Relaxed point defects in AgInZnSe3 (C2221)

Each is one defect in a periodic cell, named by the atoms that it adds and removes. Nearby atoms may have rearranged, and its site needn't be the most stable one. Unless it was free, the lattice is the bulk crystal's, which may come from another functional.

In in place of one Se atom (Ag8In9Se23Zn8, charge -3), relaxed in r2SCAN+rVV10:
48
Lattice="8.844 -2.9666 -5.8854 8.844 -2.9666 5.8854 -8.844 -8.8997 0" pbc="T T T"
Se 5.746 -7.423 -4.438
Se 8.808 -4.127 -4.447
Se 3.001 -10.378 -4.288
In 1.249 -8.569 -3.147
In 10.32 -5.748 -3.098
Zn 4.412 -11.862 -2.986
Ag 7.207 -8.94 -2.858
Zn 4.447 -6.013 -2.871
Ag 7.147 -2.783 -2.803
Se 8.979 -7.401 -1.651
Se 3.073 -1.63 -1.563
Se 5.704 -10.492 -1.464
Se 3.15 -7.515 -1.476
Se 11.966 -4.492 -1.532
Se 0.091 -10.389 -1.418
Se 5.829 -4.552 -1.425
Se -3.252 -7.608 -1.288
Se -0.13 -4.474 -1.333
Ag 10.738 -8.918 -0.289
Ag -7.132 -8.808 -0.168
Ag 1.623 -6.009 -0.051
Zn 4.445 -3.037 -0.054
Ag 1.589 -11.958 0.022
In -1.483 -9.002 0.03
Zn 4.434 -8.977 -0.035
In 7.392 -6.15 0.001
Zn 13.313 -5.882 0.026
Zn -4.514 -6.023 0.14
In -1.503 -2.854 0.126
In 7.623 -11.498 0.205
Se 5.815 -13.269 1.34
Se -3.116 -10.458 1.441
Se 3.116 -10.44 1.502
In 8.882 -9.411 1.473
Se -0.005 -7.423 1.486
Se 5.666 -7.41 1.469
Se 12.07 -7.427 1.491
Se 8.868 -4.579 1.471
Se 3.058 -4.399 1.455
Zn 4.45 -12.001 2.888
In 1.491 -8.998 2.934
In 10.316 -6.165 2.938
Zn 4.405 -5.875 2.893
Ag 7.277 -3.069 2.922
Ag 6.964 -8.99 3.191
Se 3.257 -7.59 4.248
Se -0.077 -10.402 4.374
Se 5.71 -4.489 4.453

In in place of one Se atom (Ag8In9Se23Zn8, charge -2, atomic moments summing to 0.5 μB), relaxed in r2SCAN+rVV10:
48
Lattice="8.844 -2.9666 -5.8854 8.844 -2.9666 5.8854 -8.844 -8.8997 0" pbc="T T T"
Se 5.733 -7.446 -4.453
Se 8.812 -4.243 -4.45
Se 3.038 -10.384 -4.34
In 1.312 -8.637 -3.144
In 10.329 -5.816 -3.069
Zn 4.413 -11.875 -3.008
Ag 7.171 -8.983 -2.88
Zn 4.47 -6.027 -2.86
Ag 7.202 -2.823 -2.845
Se 8.883 -7.403 -1.639
Se 5.692 -10.528 -1.464
Se 3.162 -7.528 -1.484
Se 11.95 -4.5 -1.545
Se 3.083 -1.598 -1.529
Se 0.101 -10.401 -1.438
Se -3.159 -7.57 -1.385
Se 5.821 -4.527 -1.434
Se -0.031 -4.465 -1.306
Ag 10.745 -8.694 -0.285
Zn 4.422 -9.012 -0.056
Ag -7.183 -8.833 -0.129
Ag 1.621 -11.937 0.026
In -1.471 -9.001 0.008
Ag 1.662 -6.053 -0.009
In 7.378 -6.06 0.012
Zn 13.293 -5.906 -0.014
Zn 4.437 -3.036 -0.045
Zn -4.475 -6.048 0.068
In -1.533 -2.905 0.104
In 7.533 -11.588 0.224
Se 5.778 -13.324 1.357
Se -3.113 -10.444 1.418
Se 5.657 -7.402 1.417
Se 3.123 -10.424 1.527
In 8.872 -9.485 1.462
Se -0.014 -7.427 1.483
Se 12.082 -7.401 1.541
Se 8.863 -4.529 1.483
Se 3.076 -4.426 1.479
Zn 4.446 -12.002 2.898
In 1.475 -8.994 2.94
In 10.333 -6.089 2.946
Zn 4.396 -5.931 2.923
Ag 7.26 -3.017 2.945
Ag 6.972 -8.74 3.224
Se 3.16 -7.545 4.326
Se -0.078 -10.39 4.405
Se 5.719 -4.509 4.438

In in place of one Ag atom (Ag7In9Se24Zn8, charge +2), loosely relaxed in r2SCAN+rVV10:
48
Lattice="8.844 -2.9666 -5.8854 8.844 -2.9666 5.8854 -8.844 -8.8997 0" pbc="T T T"
Se 3.086 -10.378 -4.4
Se 5.743 -7.408 -4.448
Se 8.856 -4.428 -4.423
Zn 4.443 -5.921 -2.957
Zn 4.484 -11.941 -2.935
Ag 7.232 -8.9 -2.932
In 1.451 -8.844 -2.91
In 10.427 -5.981 -2.904
Ag 7.249 -2.922 -2.916
Se 0.023 -10.418 -1.462
Se 5.747 -10.429 -1.466
Se 3.138 -7.453 -1.546
Se 8.818 -7.413 -1.502
Se 11.952 -4.452 -1.501
Se 5.738 -4.447 -1.465
Se 3.073 -1.476 -1.496
Se -3.081 -7.433 -1.426
Se 0.029 -4.519 -1.438
Zn -4.404 -5.888 -0.066
In -1.553 -3.012 -0.073
Ag 1.617 -11.876 0.021
In -7.27 -8.9 0.008
In -1.495 -8.916 0.008
Zn 4.426 -8.907 -0.025
Ag 10.455 -8.819 -0.017
Ag 1.632 -6.032 0.02
In 7.314 -5.919 -0.005
Zn 13.232 -5.926 -0.002
Zn 4.434 -3.012 0.037
In 7.29 -11.841 0.071
Se -3.081 -10.399 1.433
Se 8.862 -10.322 1.43
Se 5.75 -7.42 1.417
Se 5.718 -13.35 1.457
Se 3.128 -10.37 1.484
Se -0.012 -7.409 1.499
Se 11.954 -7.371 1.521
Se 3.102 -4.467 1.482
Se 8.837 -4.41 1.459
Zn 4.485 -11.801 2.926
In 1.598 -8.851 2.898
Ag 7.249 -8.893 2.947
In 10.281 -5.976 2.905
Zn 4.467 -5.949 2.912
Ag 7.237 -3.01 2.967
Se 0.028 -10.406 4.417
Se 3.106 -7.388 4.386
Se 5.715 -4.462 4.449

In in place of one Zn atom (Ag8In9Se24Zn7, charge +1), relaxed in r2SCAN+rVV10:
48
Lattice="8.844 -2.9666 -5.8854 8.844 -2.9666 5.8854 -8.844 -8.8997 0" pbc="T T T"
Se 5.734 -7.407 -4.466
Se 3.114 -10.353 -4.376
Se 8.841 -4.416 -4.413
Zn 4.414 -11.922 -3.004
In 1.465 -8.926 -2.985
Ag 7.268 -8.857 -2.968
Zn 4.477 -5.891 -3.009
In 10.354 -5.927 -2.955
Ag 7.225 -2.978 -2.931
Se 3.022 -7.34 -1.584
Se 5.808 -10.469 -1.521
Se -0.01 -10.409 -1.481
Se 8.863 -7.445 -1.473
Se -0.014 -4.465 -1.484
Se 11.948 -4.46 -1.525
Se 3.102 -1.507 -1.501
Se -3.118 -7.441 -1.429
Se 5.729 -4.48 -1.44
Ag 1.579 -11.901 -0.034
In 7.355 -11.927 0.033
Ag -7.212 -8.914 0.029
In -1.518 -8.909 -0.001
In 4.394 -8.89 -0.008
Ag 10.484 -8.9 -0.004
Zn -4.446 -5.931 -0.008
Ag 1.569 -5.877 0.041
In 7.389 -5.886 -0.04
Zn 13.23 -5.924 -0.014
In -1.506 -2.96 0.007
Zn 4.399 -2.976 -0.014
Se 5.722 -13.348 1.436
Se -3.099 -10.397 1.412
Se 8.845 -10.349 1.429
Se 0 -7.399 1.456
Se 11.941 -7.379 1.493
Se 5.829 -7.338 1.503
Se 3.114 -4.427 1.507
Se 8.842 -4.404 1.487
Se 3.024 -10.437 1.57
In 10.355 -5.928 2.946
Zn 4.472 -11.907 2.98
Ag 7.266 -8.965 2.979
In 1.463 -8.865 2.996
Zn 4.425 -5.879 2.976
Ag 7.218 -2.967 2.962
Se 0.006 -10.444 4.426
Se 3.121 -7.432 4.361
Se 5.739 -4.454 4.47

In in place of one Zn atom (Ag8In9Se24Zn7, charge -1), relaxed in r2SCAN+rVV10:
48
Lattice="8.844 -2.9666 -5.8854 8.844 -2.9666 5.8854 -8.844 -8.8997 0" pbc="T T T"
Se 5.805 -7.393 -4.457
Se 3.154 -10.309 -4.376
Se 8.854 -4.421 -4.375
Zn 4.522 -5.772 -3.161
Zn 4.544 -11.898 -3.064
In 1.532 -8.776 -3.018
Ag 7.294 -8.907 -2.932
In 10.36 -5.925 -2.899
Ag 7.269 -2.943 -2.881
Se 2.575 -6.63 -2.091
Se 5.781 -10.482 -1.555
Se 11.935 -4.329 -1.597
Se 0.09 -10.359 -1.515
Se 8.857 -7.447 -1.453
Se -3.009 -7.462 -1.379
Se -0.054 -4.454 -1.429
Se 5.784 -4.51 -1.445
Se 3.081 -1.671 -1.37
In 3.657 -8.92 -0.328
Zn 13.264 -5.729 -0.117
In 7.267 -11.902 -0.048
In -1.42 -8.937 0.035
Zn -4.38 -5.926 -0.004
Zn 4.428 -3.114 0.038
In -1.513 -2.888 -0.017
Ag 1.673 -11.747 0.053
Ag -7.165 -8.92 0.085
Ag 10.458 -8.893 0.062
In 7.302 -6.008 0.066
Ag 1.571 -5.95 0.19
Se 12.021 -7.22 1.297
Se -3.038 -10.46 1.385
Se 8.741 -10.372 1.361
Se 5.633 -7.457 1.385
Se 8.93 -4.498 1.406
Se 5.753 -13.339 1.479
Se 0.087 -7.514 1.58
Se 3.126 -4.47 1.608
Se 3.091 -10.643 1.897
Ag 7.225 -8.861 2.901
In 10.387 -6.04 2.933
Ag 7.341 -3.064 2.886
Zn 4.519 -5.989 2.978
In 1.544 -9.032 3.128
Zn 4.508 -12.06 3.211
Se 3.132 -7.433 4.434
Se 5.736 -4.413 4.433
Se -0.028 -10.527 4.51

One Ag vacancy (Ag17In18Se54Zn18, charge -1), relaxed in r2SCAN+rVV10:
107
Lattice="8.844 8.8997 -5.8854 -8.844 8.8997 5.8854 8.844 8.8997 11.7708" pbc="T T T"
Ag 7.355 8.767 -3.081
Zn 4.458 11.864 -2.96
Zn 4.44 5.916 -2.935
Se 3.112 4.414 -1.512
Se 5.771 7.416 -1.477
Se 3.103 10.374 -1.519
Se 8.826 10.357 -1.518
Se 5.711 13.358 -1.437
Zn 4.337 14.904 -0.057
Ag 1.613 5.907 0.005
Zn 4.421 8.899 -0.035
Ag 1.617 11.893 -0.003
In 7.334 11.877 -0.041
Se 0.198 16.457 1.242
Se 5.749 10.403 1.415
Se 5.745 16.329 1.426
Se -0.01 4.458 1.474
Se 3.126 7.434 1.49
Se 0.011 10.408 1.467
Se 3.115 13.391 1.507
Se 8.85 13.37 1.458
In 1.548 2.897 2.852
Ag -1.596 5.927 2.944
Zn 4.449 5.923 2.933
In 1.533 8.901 2.933
Ag 7.239 8.902 2.937
Ag -1.607 11.87 2.947
Zn 4.451 11.886 2.914
In 10.363 11.868 2.937
Ag 7.239 14.835 2.931
In 1.481 14.914 2.862
Zn 4.389 17.846 2.864
Zn -4.453 8.843 3.01
Zn 13.307 14.842 2.953
Se 3.093 4.404 4.33
Se 3.105 16.315 4.348
Se 0.016 7.401 4.412
Se 5.744 7.394 4.449
Se -3.102 10.374 4.443
Se 3.128 10.377 4.369
Se 8.853 10.361 4.416
Se 11.955 13.339 4.378
Se 0.022 13.368 4.369
Se 8.852 16.294 4.412
Se 14.606 16.314 4.443
Se 5.72 19.268 4.42
Se -5.88 7.553 4.515
Se 5.748 13.333 4.455
Ag 1.634 5.92 5.869
In -1.52 8.903 5.877
Zn 4.421 8.907 5.884
Zn -4.512 11.791 5.929
Ag 1.61 11.89 5.859
In 7.338 11.865 5.9
In -1.526 14.814 5.864
Ag 10.44 14.816 5.904
Zn 4.39 14.854 5.853
Ag 1.595 17.811 5.857
In 7.314 17.805 5.861
Zn 13.264 17.8 5.883
Zn 4.39 20.765 5.861
Se -5.88 10.244 7.248
Se 0.013 10.413 7.342
Se 5.771 10.376 7.348
Se -3.123 13.342 7.299
Se -0.005 16.326 7.341
Se 5.739 16.329 7.314
Se 8.832 19.302 7.347
Se 14.605 19.286 7.324
Se 5.727 22.261 7.306
Se 3.115 7.431 7.39
Se 8.859 13.333 7.397
Se 3.118 13.371 7.386
Se 11.952 16.329 7.392
Se 3.108 19.29 7.389
In 1.522 8.908 8.823
Ag -1.602 11.873 8.822
Zn 4.458 11.869 8.823
In 1.516 14.836 8.822
Ag 7.241 14.83 8.833
Zn 4.446 17.796 8.835
In 10.353 17.797 8.821
Ag 7.233 20.776 8.834
In 10.328 11.79 8.898
Ag 7.349 9.03 8.967
Se 3.108 10.379 10.266
Se 0.004 13.334 10.303
Se 5.758 13.311 10.349
Se 3.108 16.296 10.272
Se 8.845 16.296 10.312
Se 5.735 19.27 10.345
Se 8.837 22.239 10.289
Se 9.04 10.25 10.516
In 7.384 11.807 11.734
Ag 1.618 11.881 11.793
In -1.496 14.847 11.794
Zn 4.404 14.813 11.78
Ag 1.609 17.797 11.805
In 7.319 17.793 11.791
Zn 4.4 20.772 11.792
In 7.386 23.791 11.803
Se 5.72 16.326 13.224
Se 5.763 22.291 13.193
Se 3.094 13.391 13.313
Se -0.011 16.352 13.285
Se 3.119 19.302 13.303
In 1.554 14.898 14.792

Zn in place of one In atom (Ag18In17Se54Zn19, charge -1), relaxed in r2SCAN+rVV10:
108
Lattice="8.844 8.8997 -5.8854 -8.844 8.8997 5.8854 8.844 8.8997 11.7708" pbc="T T T"
Zn 4.44 5.925 -2.934
Ag 7.227 8.903 -2.932
Zn 4.445 11.872 -2.938
Se 3.109 4.428 -1.498
Se 3.103 10.371 -1.507
Se 8.842 10.369 -1.467
Se 5.729 7.401 -1.419
Se 5.729 13.34 -1.434
Ag 1.616 5.929 0.016
Zn 4.381 8.898 0.018
Ag 1.61 11.874 0.017
In 7.327 11.882 0.001
Zn 4.443 14.877 0.042
Se 5.738 10.402 1.435
Se 5.813 16.399 1.354
Se -0.014 4.479 1.485
Se 3.08 7.453 1.536
Se 0.005 10.414 1.477
Se 3.118 13.374 1.51
Se 8.841 13.386 1.478
Se -0.003 16.341 1.479
In 1.519 2.967 2.938
Zn 4.437 5.939 2.93
Ag 7.239 8.9 2.942
In 10.354 11.872 2.935
In 1.522 14.835 2.95
Zn 13.286 14.84 2.935
Ag 7.202 14.888 2.922
Zn 4.496 17.765 2.878
Ag -1.572 5.974 2.998
Zn -4.34 8.941 2.993
In 1.451 8.875 3.008
Ag -1.649 11.824 2.982
Zn 4.437 11.865 2.952
Se 3.095 4.45 4.381
Se -5.725 7.407 4.377
Se 5.736 7.405 4.449
Se 3.095 10.376 4.374
Se 8.847 10.364 4.416
Se 0.004 13.322 4.407
Se 5.742 13.348 4.445
Se 11.957 13.332 4.374
Se 3.124 16.311 4.363
Se 8.858 16.296 4.417
Se 5.73 19.269 4.442
Se -0.086 7.479 4.502
Se -3.03 10.297 4.533
Se 14.582 16.301 4.456
Ag 1.566 5.982 5.845
Zn -4.397 11.821 5.847
Ag -7.23 8.896 5.889
Zn -1.528 8.896 5.887
Zn 4.383 8.908 5.875
Ag 1.561 11.82 5.936
In 7.326 11.872 5.879
In -1.517 14.814 5.887
Zn 4.393 14.836 5.886
Ag 10.458 14.833 5.886
Ag 1.616 17.791 5.876
In 7.33 17.802 5.865
Zn 13.23 17.809 5.872
Zn 4.389 20.762 5.868
Se -0.09 10.322 7.27
Se 5.739 10.399 7.314
Se -3.113 13.361 7.326
Se 0 16.333 7.35
Se 5.738 16.339 7.319
Se 14.575 19.299 7.314
Se 5.733 22.261 7.313
Se 3.104 7.433 7.394
Se -5.733 10.403 7.393
Se 3.099 13.357 7.384
Se 8.845 13.368 7.359
Se 11.955 16.335 7.4
Se 3.106 19.296 7.396
Se 8.841 19.307 7.354
In 1.456 8.932 8.761
Ag 7.235 8.898 8.828
Ag -1.572 11.822 8.787
Zn 4.437 11.864 8.825
In 10.365 11.865 8.829
In 1.512 14.827 8.822
Ag 7.236 14.839 8.832
Zn 4.446 17.803 8.834
In 10.354 17.803 8.828
Ag 7.235 20.774 8.833
Se 3.087 10.357 10.235
Se 8.842 10.363 10.301
Se -0.008 13.322 10.288
Se 5.733 13.336 10.335
Se 3.097 16.304 10.259
Se 8.847 16.297 10.306
Se 5.74 19.268 10.344
Se 8.847 22.234 10.3
Ag 1.616 11.869 11.763
In 7.332 11.873 11.773
In -1.516 14.831 11.762
Zn 4.404 14.848 11.771
Ag 1.611 17.811 11.782
In 7.336 17.805 11.79
Zn 4.395 20.763 11.78
In 7.33 23.732 11.779
Se -0.003 16.333 13.238
Se 5.739 16.33 13.212
Se 5.741 22.258 13.214
Se 3.106 13.369 13.276
Se 3.118 19.291 13.294
In 1.524 14.846 14.721
